Relaxed point defects in Mg2HgCdSe4 (I-42m)

Each is one defect in a periodic cell, named by the atoms that it adds and removes. Nearby atoms may have rearranged, and its site needn't be the most stable one. Unless it was free, the lattice is the bulk crystal's, which may come from another functional.

One interstitial H atom (Cd6HHg6Mg12Se24, charge +1), loosely relaxed in r2SCAN+rVV10:
49
Lattice="3.0237 -9.0711 -5.9724 3.0237 9.0711 -5.9724 9.0711 -3.0237 5.9724" pbc="T T T"
Mg 6.045 -3.084 -8.968
Se 7.34 1.233 -7.737
Se 7.547 -4.603 -7.574
Se 4.503 -1.584 -7.585
Se 10.557 -1.513 -7.503
Se 4.571 4.503 -7.536
H 8.254 2.002 -6.83
Cd 6.048 -6.087 -5.988
Hg 9.057 -3.128 -5.983
Cd 12.105 -0.026 -5.984
Cd 5.906 -0.184 -5.883
Se 7.548 -7.574 -4.396
Se 4.587 -4.553 -4.407
Se 10.591 -4.587 -4.386
Se 7.581 -1.54 -4.403
Se 13.59 -1.53 -4.4
Se 4.541 1.48 -4.403
Se 4.509 7.486 -4.436
Se 10.642 1.472 -4.348
Se 7.5 4.591 -4.328
Mg 6.103 -9.209 -3.108
Mg 2.987 -5.994 -3.08
Mg 9.101 -6.118 -2.992
Mg 12.09 -3.057 -2.998
Mg 6.048 -3.011 -2.988
Mg 3.024 -0.018 -2.986
Mg 9.045 -0.012 -2.974
Mg 6.053 2.948 -2.964
Mg 12.144 3.016 -2.928
Mg 9.065 6.077 -2.91
Se 10.581 -7.629 -1.583
Se 7.616 -4.521 -1.614
Se 4.54 -1.526 -1.582
Se 10.587 -1.528 -1.614
Se 1.523 1.487 -1.578
Se 7.579 1.493 -1.554
Se 10.556 4.49 -1.58
Hg 12.059 -6.101 0.009
Cd 3.027 -3.016 -0.046
Cd 9.131 -3.001 -0.008
Hg 6.066 -0.033 0.021
Hg 12.077 -0.024 -0.008
Cd 9.083 2.993 0.021
Hg 12.073 6.032 -0.028
Hg 6.465 -5.592 0.435
Se 10.574 -4.547 1.578
Se 7.569 -1.578 1.581
Se 10.569 1.473 1.577
Mg 9.077 -0.054 2.976

One interstitial H atom (Cd6HHg6Mg12Se24, atomic moments summing to 0.6 μB), loosely relaxed in r2SCAN+rVV10:
49
Lattice="3.0237 -9.0711 -5.9724 3.0237 9.0711 -5.9724 9.0711 -3.0237 5.9724" pbc="T T T"
Mg 6.05 -3.061 -8.956
Se 7.258 1.18 -7.852
Se 4.506 -1.567 -7.562
Se 7.512 -4.585 -7.517
Se 10.563 -1.49 -7.502
Se 4.623 4.499 -7.5
H 8.167 2.113 -6.913
Cd 6.022 -6.091 -5.953
Hg 9.054 -3.077 -5.97
Hg 3.03 3.008 -5.977
Hg 3.03 9.033 -5.982
Cd 5.947 -0.114 -5.911
Se 13.558 -1.555 -4.458
Se 7.562 -7.577 -4.401
Se 4.554 -4.557 -4.386
Se 10.615 -4.579 -4.424
Se 7.572 -1.504 -4.398
Se 4.558 1.496 -4.378
Se 4.53 7.472 -4.445
Se 10.741 1.408 -4.238
Se 7.487 4.646 -4.223
Mg 6.095 -9.194 -3.1
Mg 2.932 -6.039 -3.107
Mg 9.09 -6.059 -3.001
Mg 12.088 -3.052 -2.996
Mg 6.079 -3.033 -2.984
Mg 3.036 -0.017 -2.984
Mg 9.105 -0.036 -2.954
Mg 6.045 3.012 -2.939
Mg 12.181 2.993 -2.907
Mg 9.081 6.086 -2.903
Se 10.573 -7.609 -1.605
Se 7.649 -4.488 -1.634
Se 4.546 -1.535 -1.585
Se 1.523 1.492 -1.58
Se 7.588 1.495 -1.576
Se 10.589 4.494 -1.589
Se 10.601 -1.562 -1.549
Cd 9.063 -9.058 -0.011
Hg 12.058 -6.099 -0.002
Cd 3.097 -3.051 0.004
Cd 9.092 -3.054 0.007
Hg 6.08 -0.029 -0.005
Cd 9.098 3 -0.016
Hg 6.212 -5.916 0.263
Se 10.591 -4.553 1.593
Se 7.577 -1.558 1.582
Se 10.581 1.495 1.572
Mg 9.085 -0.033 2.971

One interstitial H atom (Cd12HHg12Mg24Se48, charge -1), relaxed in r2SCAN+rVV10:
97
Lattice="-9.0711 -9.0711 -5.9724 9.0711 -9.0711 -5.9724 6.0474 -6.0474 11.9448" pbc="T T T"
Mg -0.387 -14.857 -9.237
Se 1.309 -16.531 -7.763
Se 4.512 -13.635 -7.581
Se -1.506 -13.598 -7.3
Cd -0.012 -18.077 -6.08
Hg 2.874 -15.208 -6.119
Cd -5.986 -12.105 -6.082
Hg 2.997 -21.131 -5.98
Cd 5.985 -12.111 -6.001
Cd 0.046 -12.034 -5.872
Se 4.474 -16.61 -4.454
Se -4.554 -7.606 -4.454
Se 1.514 -13.648 -4.386
Se 7.504 -13.577 -4.409
Se -1.571 -10.568 -4.388
Se 4.469 -10.618 -4.439
Se 7.533 -7.783 -4.425
Se 1.464 -7.62 -4.426
Mg 3.002 -18.143 -3.022
Mg -0.039 -15.131 -3.004
Mg 5.994 -15.114 -3.031
Mg -3.081 -12.086 -3
Mg 3.003 -12.123 -2.992
Mg 9.068 -12.101 -3.023
Mg 5.986 -9.166 -2.989
Mg -0.051 -9.084 -2.988
Mg -6.14 -9.023 -3.022
Mg -3.066 -6.084 -3.025
Mg 2.926 -6.106 -2.984
Se 4.541 -19.647 -1.651
Se 7.578 -16.583 -1.663
Se 1.488 -16.635 -1.592
Se -1.576 -13.627 -1.604
Se 4.51 -13.627 -1.57
Se 1.483 -10.598 -1.598
Se 7.555 -10.618 -1.581
Se -4.59 -10.533 -1.611
Se -1.562 -7.576 -1.577
Se 4.508 -7.584 -1.595
Se 1.467 -4.54 -1.582
Hg 6.078 -18.113 -0.063
Hg 0.004 -0.127 -0.077
Cd 2.995 -15.143 -0.01
Cd 9.041 -15.126 -0.02
Hg -0.038 -12.125 -0.014
Hg 6.068 -12.143 0.022
Cd -3.079 -9.074 -0.003
Cd 2.996 -9.086 -0.041
Hg -0.054 -6.042 0.002
Hg 5.982 -6.108 0.089
Cd 3.237 -20.947 0.271
Se 7.587 -19.645 1.522
Se 4.552 -16.604 1.53
Se -1.558 -10.585 1.549
Se 4.478 -10.606 1.539
Se 10.52 -10.524 1.523
Se 1.498 -7.588 1.543
Se 1.563 -1.584 1.521
Se 10.547 -16.603 1.579
Se 1.486 -13.645 1.563
Se 7.591 -13.637 1.612
Se 7.553 -7.638 1.596
Se 4.454 -4.53 1.595
H 4.381 -19.803 1.677
Mg 3.283 -18.524 2.711
Mg 9.053 -18.15 2.979
Mg 0.019 -15.211 2.97
Mg 6.037 -15.137 2.994
Mg 12.048 -15.075 3.002
Mg -3.03 -12.133 2.969
Mg 2.996 -12.124 2.971
Mg 9.112 -12.095 2.993
Mg -0.018 -9.092 2.95
Mg 5.989 -9.119 2.964
Mg 2.965 -6.064 2.985
Se 1.601 -16.829 4.182
Se 7.563 -16.632 4.413
Se -1.5 -13.661 4.358
Se 4.496 -13.637 4.38
Se 7.478 -10.656 4.353
Se 1.466 -10.617 4.373
Se 4.5 -7.576 4.372
Se 1.474 -4.544 4.394
Se 10.725 -13.442 4.456
Hg 2.899 -15.259 5.84
Hg 9.163 -15.011 5.853
Hg 8.952 -9.065 5.891
Cd 5.989 -6.055 5.944
Cd 6.011 -12.161 5.96
Cd -0.031 -12.14 5.956
Hg 2.965 -9.082 5.967
Se 4.505 -10.633 7.509
Se 10.359 -10.607 7.529
Se 7.481 -7.55 7.526
Se 4.509 -4.546 7.522
Mg 6.003 -9.115 8.914
Se 4.459 -7.622 10.301
